Relaxed crystal structures

SrGaSn (P63/mmc), relaxed in PBEsol:
{"group": "P6_3/mmc", "cell": {"a": 4.551, "c": 18.326}, "sites": [["Sr", "2a", 0, 0, 0], ["Sr", "2b", 0, 0, 0.25], ["Ga", "4f", "1/3", "2/3", 0.1622], ["Sn", "4f", "1/3", "2/3", 0.6166]]}
